Relaxed surfaces of Pt3S4Rb2 (Fmmm)

Miller indices refer to the conventional cell with roughly a = 6.3 Å, b = 10.9 Å, c = 13.6 Å. A slab's termination, or an adsorbate's site, needn't be the most stable one. Unless it was free, the lattice is the bulk crystal's, which may come from another functional.

A (001) slab (6 Pt, 4 Rb and 8 S atoms), relaxed in r2SCAN:
18
Lattice="6.3277 0 0 -3.084 5.5253 0 0 0 26.4292" pbc="T T F"
Rb 0 0 8.01
S 3.212 1.829 8.456
S 0.031 3.696 8.456
Pt 3.164 0 9.946
Pt -1.542 2.763 9.946
Pt 1.622 2.763 9.931
S 3.19 1.842 11.427
S 0.054 3.683 11.427
Rb 0 0 11.95
Rb 1.622 2.763 14.479
S 4.76 0.921 15.003
S -1.516 4.605 15.003
Pt 0 0 16.498
Pt 3.164 0 16.483
Pt -1.542 2.763 16.483
S 4.737 0.934 17.973
S -1.493 4.592 17.973
Rb 1.622 2.763 18.42
